Relaxed point defects in GeS (Pm)

Each is one defect in a periodic cell, named by the atoms that it adds and removes. Nearby atoms may have rearranged, and its site needn't be the most stable one. Unless it was free, the lattice is the bulk crystal's, which may come from another functional.

One interstitial H atom (Ge36HS36, charge +1), loosely relaxed in r2SCAN+rVV10:
73
Lattice="-1.313 0 11.1676 -0.6565 -10.8045 5.5838 12.4903 0 -0.0121" pbc="T T T"
S 6.623 -1.788 2.102
S 1.204 -3.59 2.587
Ge 2.739 -5.399 3.109
Ge 2.761 -1.787 3.115
S 9.433 -3.582 3.542
Ge 10.967 -5.394 4.128
Ge 10.984 -1.777 4.139
Ge 6.719 -5.389 4.574
Ge 6.711 -1.789 4.56
S 5.077 -7.172 4.765
S 5.09 -3.588 4.758
S 2.105 -8.978 5.511
S 2.09 -5.392 5.512
S 2.107 -1.78 5.512
Ge 0.503 -7.193 5.735
Ge 0.507 -3.582 5.735
Ge 0.514 -10.775 5.762
S 10.211 -8.986 6.501
S 10.246 -5.383 6.479
Ge 8.625 -3.599 6.541
S 10.245 -1.804 6.462
Ge 8.631 0 6.547
Ge 8.557 -10.736 6.708
Ge 8.608 -7.165 6.674
Ge 4.426 -10.79 7.139
Ge 4.449 -7.189 7.145
Ge 4.422 -3.594 7.128
S 5.994 -8.995 7.69
S 5.975 -5.381 7.702
S 5.945 -1.786 7.694
S 0.55 -10.795 8.175
S 0.526 -7.193 8.153
S 0.544 -3.596 8.16
Ge 2.088 -8.979 8.699
Ge 2.089 -5.39 8.685
Ge 2.096 -1.785 8.685
S 8.761 -10.797 9.132
S 8.747 -7.167 9.138
S 8.652 -3.624 9.083
H 11.212 -1.783 9.364
Ge 10.293 -8.963 9.695
Ge 10.302 -5.404 9.752
Ge 9.74 -1.788 9.761
Ge 6.084 -8.992 10.15
Ge 6.043 -5.389 10.161
Ge 6.007 -1.778 10.155
S 4.445 -10.782 10.342
S 4.446 -7.201 10.342
S 4.404 -3.588 10.346
S 1.419 -8.974 11.097
S 1.454 -5.398 11.101
S 1.448 -1.784 11.089
Ge -0.162 -10.789 11.317
Ge -0.165 -7.174 11.317
Ge -0.142 -3.6 11.336
S 9.582 -1.792 12.014
S 9.601 -9.027 12.052
S 9.563 -5.41 12.08
Ge 7.968 -7.236 12.268
Ge 7.908 -3.661 12.289
Ge 3.771 -10.788 12.71
Ge 3.794 -7.198 12.714
Ge 3.773 -3.602 12.724
S 5.321 -8.993 13.294
S 5.337 -5.388 13.278
S -0.124 -10.801 13.743
S -0.146 -7.193 13.738
Ge 1.417 -8.989 14.262
S 8.008 -10.755 14.671
S 8.122 -7.208 14.721
Ge 9.661 -8.962 15.349
Ge 5.376 -8.977 15.755
S 3.741 -10.775 15.927

One interstitial H atom (Ge36HS36, charge -1), relaxed in r2SCAN+rVV10:
73
Lattice="-1.313 0 11.1676 -0.6565 -10.8045 5.5838 12.4903 0 -0.0121" pbc="T T T"
Ge 9.095 -0.072 1.102
Ge 5.049 -0.025 1.491
S 6.578 -1.819 2.073
S 1.18 -3.597 2.541
Ge 2.747 -5.376 3.145
Ge 2.739 -1.814 3.078
S 9.398 -3.605 3.543
S 9.335 -0.011 3.55
Ge 10.916 -1.793 4.119
Ge 10.923 -5.418 4.155
Ge 6.708 -5.384 4.54
Ge 6.712 -1.801 4.536
S 5.06 -7.17 4.712
S 5.075 -3.576 4.714
S 2.25 -9.001 5.445
S 2.161 -5.32 5.487
S 2.087 -1.775 5.485
Ge 0.541 -3.635 5.694
Ge 0.451 -10.562 5.804
Ge 0.412 -7.483 5.806
H -0.234 -9.031 6.33
S 9.892 -8.996 6.449
S 10.18 -5.446 6.478
S 10.236 -1.808 6.474
Ge 8.598 -0.009 6.625
Ge 8.415 -7.138 6.683
Ge 8.612 -3.597 6.662
Ge 4.384 -7.192 7.082
Ge 4.355 -3.587 7.06
Ge 4.412 -0.003 7.099
S 5.942 -9.002 7.643
S 5.906 -5.377 7.645
S 5.942 -1.798 7.649
S 0.53 -3.617 8.13
S 0.57 -10.798 8.191
S 0.551 -7.237 8.194
S 0.558 -0.001 8.172
Ge 2.108 -9.008 8.746
Ge 2.067 -5.409 8.656
Ge 2.107 -1.829 8.73
S 8.668 -7.189 9.134
S 8.725 -3.586 9.122
S 8.633 -0.012 9.086
Ge 10.223 -8.993 9.671
Ge 10.246 -5.386 9.698
Ge 10.255 -1.761 9.718
Ge 6.071 -9.003 10.107
Ge 6.081 -5.401 10.106
Ge 6.063 -1.806 10.1
S 4.433 -10.793 10.312
S 4.452 -7.197 10.316
S 4.449 -3.625 10.306
S 4.418 -0.014 10.296
S 1.436 -8.999 11.109
S 1.415 -5.424 11.056
S 1.569 -1.916 11.087
Ge -0.173 -10.801 11.342
Ge -0.182 -7.202 11.339
Ge -0.107 -3.551 11.273
S 9.561 -9.011 12.049
S 9.584 -5.407 12.057
S 9.541 -1.767 12.057
Ge 7.945 -7.197 12.214
Ge 7.965 -3.61 12.255
Ge 3.73 -3.624 12.649
Ge 3.78 -7.192 12.687
S 5.299 -9.004 13.249
S 5.326 -5.408 13.251
S -0.101 -7.219 13.749
Ge 1.474 -9.006 14.213
S 7.993 -7.178 14.672
Ge 9.421 -8.989 15.3
Ge 5.366 -8.989 15.698

One interstitial H atom (Ge36HS36, atomic moments summing to 0.7 μB), relaxed in r2SCAN+rVV10:
73
Lattice="-1.313 0 11.1676 -0.6565 -10.8045 5.5838 12.4903 0 -0.0121" pbc="T T T"
S 10.845 -1.765 0.901
Ge 9.1 -0.064 1.1
Ge 5.077 -0.026 1.508
S 6.61 -1.825 2.093
S 1.164 -3.597 2.546
Ge 2.727 -5.388 3.117
Ge 2.748 -1.83 3.086
S 9.33 -0.016 3.547
S 9.418 -3.626 3.551
Ge 10.919 -1.793 4.11
Ge 10.92 -5.436 4.154
Ge 6.694 -5.381 4.549
Ge 6.699 -1.819 4.548
S 5.067 -7.17 4.725
S 5.039 -3.591 4.725
S 5.09 -0.004 4.729
S 2.324 -8.994 5.451
S 2.089 -5.383 5.492
S 2.071 -1.802 5.49
Ge 0.496 -3.632 5.703
Ge 0.463 -0.007 5.745
Ge 0.548 -10.552 5.807
Ge 0.518 -7.455 5.817
H -0.244 -9.018 6.222
S 9.932 -9.004 6.448
S 10.21 -5.463 6.481
S 10.247 -1.81 6.472
Ge 8.61 -0.018 6.622
Ge 8.446 -7.147 6.679
Ge 8.639 -3.607 6.662
Ge 4.409 -7.192 7.099
Ge 4.37 -3.594 7.087
Ge 4.408 -0.01 7.096
S 5.954 -9.004 7.651
S 5.927 -5.37 7.662
S 5.933 -1.807 7.655
S 0.507 -3.616 8.129
S 0.58 -10.799 8.169
S 0.571 -7.223 8.185
Ge 2.08 -5.384 8.673
Ge 2.068 -1.814 8.692
Ge 2.126 -9.005 8.754
S 8.674 -7.192 9.127
S 8.754 -3.562 9.12
S 8.643 -0.003 9.074
Ge 10.219 -9.001 9.663
Ge 10.25 -5.393 9.693
Ge 10.248 -1.742 9.742
Ge 6.066 -9.006 10.117
Ge 6.062 -5.389 10.12
Ge 6.058 -1.806 10.113
S 4.437 -7.196 10.315
S 4.423 -3.601 10.323
S 4.425 -0.013 10.309
S 1.409 -9.003 11.102
S 1.395 -5.387 11.06
S 1.45 -1.826 11.066
Ge -0.2 -7.193 11.328
Ge -0.168 -3.555 11.283
S 9.573 -9.026 12.051
S 9.583 -5.419 12.055
Ge 7.951 -7.21 12.21
Ge 7.961 -3.619 12.262
Ge 3.769 -7.198 12.685
Ge 3.75 -3.62 12.678
S 5.286 -9.007 13.248
S 5.31 -5.406 13.254
S -0.117 -10.794 13.744
S -0.116 -7.222 13.739
Ge 1.479 -8.998 14.179
S 7.979 -7.176 14.667
Ge 9.419 -8.98 15.285
Ge 5.373 -8.991 15.701
